Relaxed surfaces of TiGeO4 (Cmmm)

Miller indices refer to the conventional cell with roughly a = 6.5 Å, b = 6.5 Å, c = 2.9 Å. A slab's termination, or an adsorbate's site, needn't be the most stable one. Unless it was free, the lattice is the bulk crystal's, which may come from another functional.

A (100) slab (5 Ge, 20 O and 5 Ti atoms), relaxed in r2SCAN:
30
Lattice="2.8941 0 0 0 6.4199 0 0 0 30.0228" pbc="T T F"
O 1.447 0 7.378
Ti 0 0 8.47
O 0 2.044 8.457
O 0 4.376 8.457
Ge 1.447 3.21 8.757
O 1.447 0 9.905
O 1.447 3.21 10.547
Ge 1.447 0 11.745
O 0 1.241 11.825
O 0 5.179 11.825
Ti 0 3.21 11.872
O 1.447 3.21 13.1
O 1.447 0 13.725
Ti 0 0 15.011
O 0 1.999 15.011
Ge 1.447 3.21 15.011
O 0 4.421 15.011
O 1.447 0 16.298
O 1.447 3.21 16.923
O 0 1.241 18.197
Ti 0 3.21 18.15
O 0 5.179 18.197
Ge 1.447 0 18.277
O 1.447 3.21 19.476
O 1.447 0 20.117
Ge 1.447 3.21 21.266
Ti 0 0 21.553
O 0 2.044 21.566
O 0 4.376 21.566
O 1.447 0 22.645
